Relaxed structures from a DFT study of CH3C(CH3)NH adsorbed on W(110)

They can include metastable forms and reference structures, such as a clean host or a free molecule. Learned potentials proposed many of the starting structures, and made any amorphous part.

A slab (C3H7NW64), relaxed in rev-vdW-DF2 with the first 32 atoms held:
75
Lattice="10.9878 0 0 -3.6626 10.3594 0 0 0 25" pbc="T T F"
W 0 0 6
W 2.747 0 6
W 5.494 0 6
W 8.241 0 6
W -0.916 2.59 6
W 1.831 2.59 6
W 4.578 2.59 6
W 7.325 2.59 6
W -1.831 5.18 6
W 0.916 5.18 6
W 3.663 5.18 6
W 6.41 5.18 6
W -2.747 7.769 6
W 0 7.769 6
W 2.747 7.769 6
W 5.494 7.769 6
W 0.916 1.295 8.243
W 3.663 1.295 8.243
W 6.41 1.295 8.243
W 9.156 1.295 8.243
W 0 3.885 8.243
W 2.747 3.885 8.243
W 5.494 3.885 8.243
W 8.241 3.885 8.243
W -0.916 6.475 8.243
W 1.831 6.475 8.243
W 4.578 6.475 8.243
W 7.325 6.475 8.243
W -1.831 9.064 8.243
W 0.916 9.064 8.243
W 3.663 9.064 8.243
W 6.41 9.064 8.243
W 0.002 0.001 10.484
W 5.491 0.003 10.514
W 8.235 0.008 10.499
W -0.91 2.587 10.489
W 1.839 2.58 10.487
W 4.59 2.583 10.498
W 7.344 2.6 10.471
W 0.918 5.174 10.485
W 3.662 5.177 10.478
W 6.411 5.185 10.487
W 9.154 5.176 10.491
W -0.015 7.744 10.452
W 2.734 7.777 10.496
W 5.483 7.777 10.49
W 8.238 7.77 10.488
W -0.905 10.348 10.5
W 5.503 3.927 12.64
W 8.248 3.878 12.65
W -0.916 6.473 12.638
W 1.825 6.465 12.644
W -1.833 9.063 12.647
W 0.937 1.288 12.653
W 3.668 1.332 12.721
W 6.429 1.317 12.706
W 9.153 1.304 12.655
W 0.012 3.879 12.657
W 2.774 3.875 12.652
W 4.569 6.473 12.652
W 7.331 6.476 12.658
W 0.907 8.998 12.727
W 3.699 9.043 12.696
W 6.409 9.072 12.652
N 5.05 0.876 14.323
H 3.572 9.541 14.787
C 1.339 9.815 14.769
H 5.012 1.547 15.109
C 2.649 9.391 15.424
H -0.755 9.974 15.402
H 2.625 8.344 15.749
C 0.212 9.613 15.786
H 0.103 8.55 16.047
H 2.885 10.034 16.298
H 0.437 10.171 16.72

A slab (C3H7NW64), relaxed in rev-vdW-DF2 with the first 32 atoms held:
75
Lattice="10.9878 0 0 -3.6626 10.3594 0 0 0 25" pbc="T T F"
W 0 0 6
W 2.747 0 6
W 5.494 0 6
W 8.241 0 6
W -0.916 2.59 6
W 1.831 2.59 6
W 4.578 2.59 6
W 7.325 2.59 6
W -1.831 5.18 6
W 0.916 5.18 6
W 3.663 5.18 6
W 6.41 5.18 6
W -2.747 7.769 6
W 0 7.769 6
W 2.747 7.769 6
W 5.494 7.769 6
W 0.916 1.295 8.243
W 3.663 1.295 8.243
W 6.41 1.295 8.243
W 9.156 1.295 8.243
W 0 3.885 8.243
W 2.747 3.885 8.243
W 5.494 3.885 8.243
W 8.241 3.885 8.243
W -0.916 6.475 8.243
W 1.831 6.475 8.243
W 4.578 6.475 8.243
W 7.325 6.475 8.243
W -1.831 9.064 8.243
W 0.916 9.064 8.243
W 3.663 9.064 8.243
W 6.41 9.064 8.243
W 0.012 0 10.484
W 8.256 0.015 10.47
W 1.833 2.58 10.485
W 4.578 2.593 10.482
W 7.321 2.601 10.482
W 10.069 2.585 10.492
W 0.891 5.156 10.451
W 3.652 5.189 10.501
W 6.394 5.195 10.495
W 9.148 5.183 10.49
W -2.747 7.769 10.485
W 0.01 7.764 10.503
W 2.746 7.774 10.514
W 5.484 7.776 10.501
W -0.895 10.346 10.494
W 1.843 10.349 10.502
W 9.176 1.314 12.637
W 6.419 1.351 12.64
W 2.736 3.834 12.639
W -0.011 3.881 12.649
W -0.925 6.461 12.645
W -1.81 9.052 12.643
W 6.443 9.077 12.629
W 0.925 1.29 12.66
W 3.694 1.284 12.654
W 5.455 3.91 12.662
W 8.227 3.896 12.662
W 1.774 6.382 12.661
W 4.548 6.477 12.737
W 7.295 6.489 12.662
W 3.702 9.178 12.712
W 0.956 9.066 12.762
N 3.007 6.951 14.296
C 2.579 8.341 14.571
H 4.585 9.388 14.668
H 0.39 9 14.809
H 3.093 6.369 15.143
C 1.252 8.463 15.332
C 3.678 9.122 15.297
H 0.841 7.476 15.581
H 3.307 10.066 15.713
H 4.122 8.487 16.087
H 1.375 9.065 16.247

A slab (C3H7NW64), relaxed in rev-vdW-DF2 with the first 32 atoms held:
75
Lattice="10.9878 0 0 -3.6626 10.3594 0 0 0 25" pbc="T T F"
W 0 0 6
W 2.747 0 6
W 5.494 0 6
W 8.241 0 6
W -0.916 2.59 6
W 1.831 2.59 6
W 4.578 2.59 6
W 7.325 2.59 6
W -1.831 5.18 6
W 0.916 5.18 6
W 3.663 5.18 6
W 6.41 5.18 6
W -2.747 7.769 6
W 0 7.769 6
W 2.747 7.769 6
W 5.494 7.769 6
W 0.916 1.295 8.243
W 3.663 1.295 8.243
W 6.41 1.295 8.243
W 9.156 1.295 8.243
W 0 3.885 8.243
W 2.747 3.885 8.243
W 5.494 3.885 8.243
W 8.241 3.885 8.243
W -0.916 6.475 8.243
W 1.831 6.475 8.243
W 4.578 6.475 8.243
W 7.325 6.475 8.243
W -1.831 9.064 8.243
W 0.916 9.064 8.243
W 3.663 9.064 8.243
W 6.41 9.064 8.243
W 2.741 0.008 10.499
W 5.496 0.001 10.485
W 10.985 0.003 10.514
W -0.904 2.583 10.498
W 1.85 2.601 10.47
W 4.584 2.587 10.489
W 7.333 2.58 10.487
W 0.917 5.185 10.487
W 3.661 5.175 10.491
W 6.413 5.174 10.485
W 9.156 5.177 10.479
W 5.478 7.744 10.452
W -0.011 7.777 10.49
W 2.744 7.77 10.488
W 8.228 7.777 10.496
W 4.589 10.348 10.5
W 0.009 3.927 12.64
W 2.754 3.878 12.649
W 4.578 6.473 12.638
W 7.319 6.464 12.644
W 3.662 9.063 12.648
W 0.936 1.318 12.705
W 3.66 1.304 12.654
W 6.431 1.288 12.653
W 9.162 1.331 12.722
W 5.506 3.878 12.657
W 8.268 3.874 12.652
W -0.924 6.473 12.652
W 1.838 6.476 12.658
W -1.794 9.043 12.696
W 6.401 8.998 12.727
W 0.916 9.072 12.652
N 10.546 0.873 14.323
H -1.909 9.551 14.778
C 6.842 9.811 14.768
H -0.48 1.543 15.11
C -2.83 9.394 15.416
H 4.75 9.954 15.41
H -2.847 8.346 15.741
C 5.721 9.601 15.79
H 5.622 8.537 16.049
H -2.592 10.037 16.29
H 5.947 10.159 16.723

A slab (C3H7NW64), relaxed in rev-vdW-DF2 with the first 32 atoms held:
75
Lattice="10.9878 0 0 -3.6626 10.3594 0 0 0 25" pbc="T T F"
W 0 0 6
W 2.747 0 6
W 5.494 0 6
W 8.241 0 6
W -0.916 2.59 6
W 1.831 2.59 6
W 4.578 2.59 6
W 7.325 2.59 6
W -1.831 5.18 6
W 0.916 5.18 6
W 3.663 5.18 6
W 6.41 5.18 6
W -2.747 7.769 6
W 0 7.769 6
W 2.747 7.769 6
W 5.494 7.769 6
W 0.916 1.295 8.243
W 3.663 1.295 8.243
W 6.41 1.295 8.243
W 9.156 1.295 8.243
W 0 3.885 8.243
W 2.747 3.885 8.243
W 5.494 3.885 8.243
W 8.241 3.885 8.243
W -0.916 6.475 8.243
W 1.831 6.475 8.243
W 4.578 6.475 8.243
W 7.325 6.475 8.243
W -1.831 9.064 8.243
W 0.916 9.064 8.243
W 3.663 9.064 8.243
W 6.41 9.064 8.243
W 8.242 0.005 10.487
W 1.816 2.564 10.452
W 4.566 2.597 10.495
W 7.315 2.598 10.49
W 10.069 2.59 10.488
W -1.829 5.181 10.485
W 0.926 5.168 10.5
W 3.66 5.183 10.514
W 6.404 5.188 10.5
W -2.741 7.767 10.489
W 0.008 7.76 10.487
W 2.758 7.763 10.498
W 5.513 7.78 10.47
W -0.913 10.354 10.485
W 1.831 10.356 10.478
W 7.323 10.355 10.491
W 0.916 1.293 12.638
W 3.657 1.285 12.644
W -0.001 3.883 12.648
W 3.672 9.107 12.64
W 6.417 9.058 12.65
W 6.401 1.293 12.652
W 9.163 1.296 12.658
W 2.739 3.818 12.727
W 5.532 3.864 12.696
W 8.241 3.893 12.652
W -0.894 6.467 12.653
W 1.837 6.511 12.722
W 4.598 6.498 12.705
W 7.322 6.484 12.654
W -1.819 9.058 12.657
W 0.943 9.054 12.652
N 3.222 6.053 14.323
H 5.419 4.379 14.778
C 3.182 4.632 14.767
H 3.182 6.723 15.11
C 4.497 4.212 15.415
H 1.09 4.771 15.408
H 4.483 3.162 15.731
C 2.061 4.421 15.789
H 1.964 3.358 16.051
H 4.731 4.847 16.295
H 2.286 4.982 16.72

A slab (C3H7NW64), relaxed in rev-vdW-DF2 with the first 32 atoms held:
75
Lattice="10.9878 0 0 -3.6626 10.3594 0 0 0 25" pbc="T T F"
W 0 0 6
W 2.747 0 6
W 5.494 0 6
W 8.241 0 6
W -0.916 2.59 6
W 1.831 2.59 6
W 4.578 2.59 6
W 7.325 2.59 6
W -1.831 5.18 6
W 0.916 5.18 6
W 3.663 5.18 6
W 6.41 5.18 6
W -2.747 7.769 6
W 0 7.769 6
W 2.747 7.769 6
W 5.494 7.769 6
W 0.916 1.295 8.243
W 3.663 1.295 8.243
W 6.41 1.295 8.243
W 9.156 1.295 8.243
W 0 3.885 8.243
W 2.747 3.885 8.243
W 5.494 3.885 8.243
W 8.241 3.885 8.243
W -0.916 6.475 8.243
W 1.831 6.475 8.243
W 4.578 6.475 8.243
W 7.325 6.475 8.243
W -1.831 9.064 8.243
W 0.916 9.064 8.243
W 3.663 9.064 8.243
W 6.41 9.064 8.243
W 2.759 0.005 10.494
W 5.498 0.002 10.482
W 8.245 0.001 10.486
W -0.916 2.587 10.489
W 1.826 2.594 10.479
W 4.575 2.594 10.493
W 7.323 2.588 10.495
W -1.827 5.168 10.483
W 0.904 5.183 10.488
W 3.662 5.181 10.482
W 6.407 5.181 10.492
W -2.742 7.765 10.502
W -0.016 7.782 10.509
W 2.734 7.78 10.483
W 5.49 7.774 10.473
W -3.649 10.349 10.493
W 0.916 1.307 12.641
W 3.661 1.339 12.634
W 7.268 6.45 12.62
W 1.831 6.453 12.624
W 3.675 9.07 12.624
W 6.416 1.301 12.653
W 9.158 1.295 12.657
W -0.01 3.896 12.661
W 2.742 3.888 12.656
W 5.492 3.882 12.664
W 8.244 3.881 12.659
W -0.883 6.458 12.73
W 4.561 6.482 12.651
W 0.891 9.084 12.749
W 6.399 9.05 12.652
W -1.844 9.062 12.762
N -1.379 7.698 14.411
H 1.736 8.491 14.46
C -0.563 8.843 14.744
H -2.142 7.519 15.075
C 0.85 8.556 15.218
H -2.288 10.041 15.39
H 0.908 7.559 15.683
C -1.258 9.808 15.706
H 2.956 0.396 15.776
H 1.194 9.335 15.91
H -1.306 9.351 16.714
